Relaxed structures: amorphous Si72Y28 oxynitride with 23% N

A learned potential made each cell by melting and quenching, and DFT then relaxed it at 0 K.

A cell of the glass, with its volume free (N14O48Si27Y10), relaxed in r2SCAN+rVV10:
99
Lattice="10.7209 0 0 0 10.7209 0 0 0 10.7209" pbc="T T T"
Y 10.062 2.14 0.004
N 8.059 5.961 0.167
O 2.512 9.303 0.444
Y 6.501 3.593 0.521
Si 7.856 9.25 0.455
O 3.163 1.621 0.711
O 2.165 5.363 0.663
Si 3.89 5.511 0.713
Si 0.594 5.739 0.65
N 4.347 3.998 1.218
O 7.383 10.612 1.275
O 8.876 8.304 1.367
O 8.558 3.119 1.512
Si 8.73 6.701 1.649
O 4.036 6.807 1.632
O 4.771 10.14 1.748
Si 3.996 2.535 1.893
N 10.334 6.041 2.08
O 0.392 9.829 2.08
Y 2.587 10.483 2.195
Si 6.097 0.133 2.288
N 5.657 1.858 2.349
O 10.181 1.46 2.519
O 7.628 6.552 2.825
Si 9.218 2.732 2.913
O 6.459 4.288 2.883
O 3.012 2.267 3.146
Si 10.574 0.009 3.293
Y 3.105 6.764 3.545
Si 6.386 2.811 3.59
O 10.288 3.751 3.61
Si 10.715 5.383 3.683
O 6.585 10.272 3.746
O 1.61 5.121 3.833
Si 6.643 5.673 3.799
O 2.632 8.865 3.853
N 7.988 2.363 4.012
O 9.213 10.195 3.985
N 1.203 0.335 4.313
N 5.162 6.3 4.29
Y 1.732 2.88 4.787
Si 7.814 9.959 4.782
O 5.552 2.841 4.939
O 10.089 6.092 4.955
Si 1.815 9.634 5.032
O 7.385 5.222 5.124
Si 8.395 1.964 5.589
O 7.813 8.65 5.703
O 0.58 8.737 5.66
O 10.056 1.887 5.752
O 7.752 0.495 5.911
Si 4.918 6.701 5.871
O 3.23 7.073 6.005
O 3.918 1.156 6.111
Si 4.655 2.614 6.246
N 3.362 3.655 6.332
O 5.257 8.285 6.312
Y 8.496 6.37 6.453
N 2.777 9.726 6.505
O 8.054 3.052 6.748
O 1.534 1.405 7.047
Si 3.726 8.411 6.979
Si 2.926 0.511 7.217
Si 10.658 1.295 7.163
O 5.202 5.789 7.204
Si 0.054 9.011 7.177
O 10.134 10.506 7.332
O 1.034 4.316 7.368
O 5.628 2.319 7.5
O 9.612 7.967 7.499
Si 2.558 4.008 7.757
Y 7.603 9.235 8.002
Y 0.793 6.403 8.227
O 9.981 2.19 8.342
Si 8.363 2.628 8.276
O 9.485 5.52 8.352
O 1.087 8.694 8.362
O 5.718 10.353 8.438
O 2.954 5.454 8.508
O 7.165 7.063 8.477
O 7.654 1.196 8.618
Si 4.392 6.278 8.581
N 3.901 7.897 8.568
Si 6.001 1.215 8.656
O 3.282 0.541 8.828
O 2.83 3.026 9.073
N 8.12 3.581 9.582
Si 9.015 4.989 9.792
Si 3.641 1.863 9.851
O 8.806 9.677 9.923
N 5.323 1.871 10.039
Si 6.71 6.841 10.04
N 5.174 5.837 10.068
O 0.612 0.685 10.347
O 0.373 6.952 10.336
Y 4.44 9.34 10.264
O 10.471 4.498 10.577
Y 0.425 9.297 10.567
N 6.506 8.376 10.691

A cell of the glass, with its volume free (N15O48Si27Y11), relaxed in r2SCAN+rVV10:
101
Lattice="10.8867 0 0 0 10.8867 0 0 0 10.8867" pbc="T T T"
O 8.194 8.802 0.03
Y 1.361 3.51 0.128
O 10.878 9.123 0.201
N 9.254 0.258 0.852
Si 7.88 5.659 0.904
O 6.93 4.352 0.973
O 5.731 9.208 1
Si 10.67 1.214 1.135
Si 5.274 10.806 1.1
Si 7.145 8.508 1.235
N 2.504 5.137 1.319
Si 2.095 6.773 1.367
N 10.443 2.797 1.592
N 6.607 0.843 1.733
O 7.12 6.95 1.727
N 9.266 5.375 1.87
N 3.881 0.151 1.999
O 3.018 2.746 1.999
Si 8.084 0.097 2.113
O 3.146 7.742 2.084
O 0.679 0.434 2.313
O 0.696 6.987 2.25
O 4.819 4.667 2.503
O 7.883 9.32 2.467
Si 9.686 3.818 2.618
Si 3.181 4.303 2.645
Y 6.427 2.985 2.674
Si 3.465 1.455 2.923
Si 10.395 6.172 2.925
Y 2.616 9.538 3.175
N 9 0.412 3.51
N 8.438 3.273 3.726
O 10.706 4.691 3.672
Si 10.797 0.417 3.785
Y 5.521 6.666 3.752
O 5.055 8.89 3.798
O 4.782 2.099 3.881
N 2.648 4.248 4.214
O 9.825 6.984 4.19
N 2.635 0.97 4.337
O 0.282 9.834 4.361
Si 8.941 1.81 4.526
Y 9.023 8.96 4.638
N 10.617 1.775 4.776
O 3.199 6.827 4.821
N 7.304 6.501 5.236
Si 5.561 9.498 5.203
Si 4.047 1.352 5.258
Si 3.394 5.203 5.336
Y 9.02 5.109 5.41
O 2.668 9.327 5.414
O 7.154 9.749 5.401
N 5.008 5.255 5.609
N 5.199 0.192 5.743
O 7.881 1.479 5.705
Y 1.409 2.851 5.753
Si 3.398 8.017 5.931
O 4.964 8.334 6.239
Si 6.363 5.718 6.441
Si 6.756 0.552 6.471
O 3.567 2.316 6.463
O 10.671 4.173 6.74
O 2.524 4.962 6.736
O 9.723 9.667 6.663
O 7.206 4.269 6.825
Y 1.209 10.147 6.935
O 2.606 7.544 7.246
O 0.871 1.34 7.394
O 6.146 1.828 7.415
O 7.391 10.566 7.722
Si 2.444 6.085 7.919
Si 8.702 9.638 7.909
Si 6.941 3.145 8.042
O 9.204 5.775 7.951
N 6.4 6.452 8.073
Si 10.597 4.905 8.188
O 3.301 10.719 8.256
O 8.414 8.15 8.415
O 0.957 5.923 8.488
Y 4.137 1.913 8.559
O 8.356 2.69 8.576
Si 8.003 6.623 8.725
O 0.891 8.925 8.658
Y 10.22 1.741 8.812
O 3.761 6.007 8.879
O 5.788 3.569 9.111
Si 5.114 7.014 9.111
O 4.691 8.579 9.066
O 9.454 10.389 9.191
O 10.744 3.856 9.403
Si 3.864 9.907 9.531
O 3.174 3.244 9.923
Si 1.292 8.7 10.172
O 4.847 0.131 10.333
O 8.207 6.156 10.274
O 2.639 9.555 10.545
O 0.605 1.333 10.623
O 5.486 6.579 10.6
O 1.676 7.209 10.726
Si 9.465 9.81 10.736
Y 4.737 4.605 10.812

A cell of the glass, with its volume free (N14O48Si27Y10), relaxed in r2SCAN+rVV10:
99
Lattice="10.895 0 0 0 10.895 0 0 0 10.895" pbc="T T T"
O 9.729 6.719 0.166
O 4.167 10.034 0.154
O 2.448 8.199 0.416
O 4.635 3.891 0.475
N 6.613 8.506 0.714
Si 9.876 3.054 0.831
Si 4.133 5.371 0.846
N 2.278 2.599 1.099
N 0.059 4.483 1.058
O 10.48 1.628 1.326
Si 7.822 9.592 1.254
Si 3.39 9.165 1.359
O 8.491 3.573 1.522
O 5.346 6.117 1.565
Si 10.288 6.099 1.556
Si 1.575 3.93 1.78
O 2.706 5.196 1.754
Si 5.801 7.659 1.968
O 8.918 8.644 2.029
O 7.232 10.761 2.244
O 0.507 6.926 2.298
O 2.451 10.028 2.334
N 4.31 8.336 2.508
Y 1.334 0.905 2.722
N 9.007 5.931 2.724
Si 8.43 4.352 2.979
O 0.995 3.256 3.223
O 6.851 7.501 3.245
Si 8.477 7.524 3.16
Y 2.29 7.058 3.319
O 10.771 10.385 3.499
Si 7 0.126 3.81
O 7.053 4.237 3.831
O 3.642 0.903 4.102
N 6.414 1.687 4.078
N 9.199 3.155 4.074
Si 10.836 3.114 4.491
O 2.746 5.404 4.455
O 9.159 8.214 4.466
O 5.953 10.005 4.506
Y 3.775 9.624 4.597
Si 9.818 9.76 4.61
Si 4.798 1.84 4.728
Si 7.538 2.888 4.713
O 4.379 3.388 4.663
O 8.37 10.674 4.696
O 0.457 1.719 5.232
O 2.182 8.205 5.168
Si 3.853 4.756 5.347
O 0.414 4.354 5.387
O 5.142 5.711 5.611
N 10.495 9.713 6.158
N 7.439 2.635 6.344
O 2.263 10.851 6.43
N 4.864 1.468 6.501
O 7.549 5.76 6.479
Y 6.939 9.642 6.481
O 4.783 8.867 6.567
Si 0.986 1.125 6.706
Si 10.8 4.887 6.791
O 3.339 4.509 6.879
N 10.357 6.492 6.855
Si 6.009 5.537 6.967
Y 1.045 8.155 7.005
Si 3.409 0.923 7.228
Si 6.069 2.504 7.307
Si 8.703 6.6 7.268
N 2.222 2.135 7.374
O 8.18 8.133 7.368
O 9.677 4.023 7.527
Si 9.863 10.305 7.58
O 5.739 4.082 7.679
O 8.307 10.823 7.729
N 10.696 0.904 7.899
Si 2.453 3.703 7.93
O 1.095 4.592 7.936
O 5.543 6.706 8.016
Si 4.9 8.206 8.042
Y 8.761 2.217 8.112
O 3.767 0.052 8.575
O 6.533 1.779 8.709
O 6.054 9.175 8.732
O 8.593 6.147 8.85
O 3.418 8.163 8.751
O 10.277 9.326 8.846
O 1.25 6.907 9.264
O 2.933 3.58 9.46
Y 10.481 5.303 9.554
Y 8.316 8.144 9.759
Si 2.631 7.317 9.951
Y 6.258 0.012 10.053
Si 3.268 0.18 10.132
O 9.69 2.866 10.113
Y 10.491 0.335 10.308
O 1.732 0.115 10.43
O 3.651 6.137 10.395
O 4.199 1.49 10.506
N 8.367 10.361 10.736
Si 3.457 2.895 10.862

A cell of the glass, with its volume free (N15O50Si28Y11), relaxed in r2SCAN+rVV10:
104
Lattice="11.0694 0 0 0 11.0694 0 0 0 11.0694" pbc="T T T"
O 6.975 7.362 0.068
O 4.157 9.01 0.06
O 1.432 5.334 0.164
O 1.1 0.838 0.599
Si 9.461 3.933 0.599
O 8.097 4.91 0.943
Y 6.296 9.295 0.873
O 7.91 0.154 1.034
Si 3.653 7.759 0.972
Si 7.5 1.728 1.108
O 8.928 2.467 1.088
Y 0.112 6.624 1.219
Si 9.337 10.388 1.208
O 10.636 4.288 1.627
N 2.099 7.756 1.596
O 8.662 8.993 1.627
O 5.012 10.954 1.654
N 4.945 7.65 2.066
Si 0.803 0.463 2.226
O 10.266 0.094 2.31
N 5.851 4.941 2.324
N 6.468 2.015 2.452
Si 7.95 5.462 2.546
O 3.727 1.903 2.575
O 9.425 6.149 2.741
Si 5.099 0.993 2.769
O 11.035 8.362 2.827
Si 1.562 8.719 2.883
N 1.832 10.421 2.921
O 1.015 1.927 2.99
Si 5.558 6.492 3.047
Si 6.354 3.559 3.197
O 7.193 6.79 3.288
Si 2.486 2.531 3.442
O 2.251 4.122 3.464
O 7.92 4.065 3.491
Y 9.081 8.115 3.719
Y 10.773 4.085 3.798
O 5.166 0.117 4.209
O 2.249 8.245 4.327
O 5.37 3.203 4.433
O 0.37 6.019 4.514
O 4.872 6.384 4.575
O 7.409 9.403 4.56
Y 2.514 5.952 4.796
N 2.908 1.909 5.033
Si 6.024 10.015 5.096
Y 2.888 10.209 5.114
O 4.846 8.833 5.222
O 9.521 5.027 5.42
Si 4.245 2.93 5.54
O 0.67 3.308 5.71
O 7.43 1.739 5.919
O 9.709 7.659 5.904
Si 10.639 6.293 6.037
Si 5.016 7.341 5.97
Si 1.616 2.117 6.2
O 3.674 4.264 6.187
O 0.843 0.652 6.312
O 4.95 2.057 6.744
O 1.171 6.489 6.657
O 3.596 6.919 6.714
N 6.22 10.518 6.67
Si 8.762 1.517 6.807
Si 9.014 4.384 6.826
Si 6.254 1.072 6.882
O 7.417 4.607 6.949
N 6.38 7.193 6.9
N 9.329 11.062 6.973
Y 8.079 9.02 7.083
N 9.548 2.855 7.245
O 2.873 9.89 7.2
Si 10.918 0.025 7.506
O 2.111 2.417 7.717
N 10.123 5.458 7.703
Si 6.699 5.806 7.823
Si 2.346 6.571 7.806
O 0.339 9.578 7.774
O 6.872 1.444 8.364
Y 3.973 3.496 8.445
Si 1.894 9.417 8.381
Y 0.352 3.559 8.497
O 5.504 5.098 8.679
O 2.122 7.849 8.745
N 2.382 5.186 8.75
O 11.064 0.91 8.971
N 7.842 6.102 9.072
O 8.172 8.874 9.219
Si 9.47 5.597 9.298
O 4.481 1.587 9.547
Si 6.029 1.149 9.739
N 1.852 10.27 9.822
Si 8.126 7.506 10.015
N 9.86 4.157 10.062
O 5.936 10.714 10.235
Si 0.507 0.018 10.323
Si 2.789 5.292 10.439
O 9.712 6.924 10.372
O 3.877 4.074 10.623
O 6.714 2.185 10.825
O 3.837 6.499 10.932
O 10.228 10.352 10.911
Y 3.614 11.047 10.925
Y 5.848 5.329 10.962

A cell of the glass, with its volume free (N15O50Si28Y11), relaxed in r2SCAN+rVV10:
104
Lattice="11.0943 0 0 0 11.0943 0 0 0 11.0943" pbc="T T T"
O 7.693 8.665 0.031
Si 5.182 5.5 0.191
N 5.155 7.188 0.25
O 0.796 9.538 0.326
O 5.503 9.719 0.317
Si 2.246 8.795 0.412
N 3.605 4.621 0.479
O 0.725 4.808 0.466
N 9.023 4.995 0.509
O 4.495 1.054 0.622
Si 5.666 0.094 1.031
Y 0.299 2.465 0.979
N 7.423 0.245 1.053
O 7.613 2.901 1.136
O 2.075 7.399 1.24
Si 7.96 9.658 1.304
O 3.121 9.779 1.285
O 6.259 5.103 1.377
Si 10.448 5.188 1.411
N 9.59 9.81 1.399
Si 7.756 4.507 1.499
Si 0.073 9.824 1.754
Si 3.541 3.681 1.935
Si 7.968 1.61 2.026
N 2.234 2.634 2.158
N 10.58 6.644 2.23
Y 4.758 8.575 2.326
O 0.583 0.192 2.447
O 9.603 1.482 2.383
O 4.996 2.93 2.361
Y 3.236 0.594 2.5
O 10.733 3.936 2.471
Si 1.04 7.21 2.53
O 7.317 8.989 2.659
O 5.354 10.826 2.66
O 0.574 8.785 2.91
O 8.2 4.697 3.059
Si 10.411 0.623 3.535
O 7.355 1.672 3.493
N 3.627 4.54 3.535
Y 9.22 8.028 3.46
N 1.818 6.46 3.794
Si 4.97 3.513 3.895
N 4.848 7.003 3.9
O 3.372 9.47 3.91
Y 1.267 4.007 4.023
N 9.637 10.397 4.239
Si 3.45 6.111 4.283
Y 6.952 10.931 4.421
Si 7.606 4.974 4.516
O 6.142 4.325 4.63
O 7.498 6.642 4.579
O 0.006 1.513 4.755
O 4.646 2.182 4.766
O 2.74 0.535 4.957
Si 6.038 7.37 4.991
O 6.384 8.948 5.235
Si 2.72 9.982 5.262
Si 10.591 9.737 5.527
O 2.232 3.019 5.621
O 10.048 8.184 5.566
Si 3.322 1.898 5.691
O 8.499 4.468 5.717
N 1.172 9.486 5.726
O 11.053 4.911 5.797
N 3.15 6.048 5.961
Y 0.969 6.91 5.959
Si 10.925 1.38 6.433
O 5.693 6.947 6.539
O 6.708 0.343 6.55
Si 9.822 4.245 6.642
O 3.495 9.775 6.73
O 10.407 10.916 6.746
O 9.937 2.584 6.782
O 3.954 1.534 7.104
Si 4.394 6.053 7.063
Y 5.615 9.448 7.321
O 1.124 1.456 7.451
O 4.965 4.614 7.533
Si 6.913 1.08 8.035
O 1.366 7.707 8.001
Y 1.585 9.948 8.017
O 9.633 4.757 8.137
O 3.955 6.975 8.347
N 6.91 2.739 8.388
O 8.129 0.288 8.712
Si 4.18 1.326 8.683
Si 5.589 3.727 8.747
O 5.493 0.365 8.756
Si 2.502 7.122 9.006
O 6.186 8.52 9.049
Si 1.39 1.556 9.136
O 2.807 0.594 9.165
O 4.374 2.782 9.32
O 0.414 0.289 9.523
O 2.095 5.692 9.579
Y 8.67 3.678 9.71
N 1.538 2.926 10.04
O 5.954 4.788 9.96
O 2.631 8.482 9.957
Y 9.445 11.091 10.257
O 9.73 2.028 10.632
Si 2.073 4.449 10.633
Si 6.112 8.373 10.621

A cell of the glass, with its volume free (N15O50Si28Y11), relaxed in r2SCAN+rVV10:
104
Lattice="11.0174 0 0 0 11.0174 0 0 0 11.0174" pbc="T T T"
Si 6.583 3.751 0.214
O 8.049 4.6 0.188
Si 0.317 7.252 0.159
O 1.381 8.587 0.329
O 6.372 8.315 0.449
N 3.577 1.513 0.458
O 0.48 1.561 0.57
O 3.091 4.174 0.558
O 6.848 2.296 0.986
O 5.743 4.916 1.107
Si 2.481 5.607 1.11
Si 4.068 0.013 1.234
O 3.571 6.802 1.221
Si 3.317 2.825 1.558
O 10.755 7.198 1.701
Si 8.271 5.177 1.769
Si 1.495 9.348 1.847
O 7.877 6.755 1.889
O 2.79 10.311 1.905
O 9.841 5.013 2.013
Si 6.882 8.034 1.987
O 0.152 10.231 2.081
N 5.388 0.147 2.236
Si 5.988 1.725 2.305
N 4.801 2.942 2.417
N 1.701 5.537 2.644
Y 0.213 1.41 2.675
N 2.095 2.785 2.724
Si 5.614 4.444 2.705
O 7.778 9.216 2.68
N 7.364 4.279 2.919
Si 10.959 5.853 2.908
O 5.615 7.994 2.974
O 9.326 2.229 3.07
O 1.64 8.341 3.067
Y 9.887 8.889 3.161
Y 3.532 7.333 3.52
Si 1.644 4.098 3.629
Si 8.146 2.987 3.808
N 6.79 1.847 3.921
N 4.745 5.251 3.926
N 0.079 4.492 4.127
O 10.431 6.93 4.124
Y 6.065 9.948 4.181
O 3.914 9.38 4.517
O 0.965 1.365 4.834
O 9.952 10.187 4.887
O 4.413 2.74 5.189
O 2.485 4.319 5.2
Si 5.851 1.949 5.337
N 8.629 3.661 5.326
Si 4.221 4.396 5.262
Si 10.21 4.241 5.538
O 5.244 0.516 5.828
Si 10.325 7.135 5.8
O 8.937 8.029 5.825
Si 3.866 8.868 6.061
Si 8.997 9.684 6.069
O 7.521 10.299 6.063
Si 0.157 1.564 6.219
N 3.345 7.268 6.157
Y 3.027 1.028 6.345
O 10.019 5.649 6.419
O 5.492 8.812 6.424
N 0.255 3.297 6.515
O 6.572 2.655 6.602
N 0.583 7.827 6.586
O 9.641 1.337 6.711
Si 7.725 3.832 6.805
Si 1.734 4.02 6.781
O 4.589 4.796 6.773
O 3.153 9.961 7.035
O 7.255 5.351 7.123
O 1.046 0.598 7.17
Si 1.983 7.069 7.171
Y 5.565 6.719 7.448
O 2.703 2.97 7.516
O 1.78 5.445 7.53
O 9.577 9.732 7.622
Y 6.019 10.581 7.775
Y 0.878 9.638 8.107
Si 9.32 1.992 8.223
N 8.663 3.499 8.162
O 2.175 7.868 8.621
O 8.282 0.777 8.744
O 4.29 0.958 8.651
Y 4.072 4.093 8.975
Y 8.864 5.571 9.028
O 5.418 8.722 9.052
Si 9.081 10.379 9.083
O 10.647 1.986 9.168
O 4.354 6.156 9.201
O 7.258 6.963 9.243
O 7.744 9.561 9.531
O 1.853 0.378 9.637
O 5.931 3.565 9.803
Si 6.758 8.325 9.897
N 10.495 10.432 9.906
Si 3.424 0.644 9.983
O 10.243 7.077 10.029
Si 0.298 0.869 10.189
Y 3.607 7.884 10.263
O 4.057 10.264 10.727
O 1.425 6.045 10.963
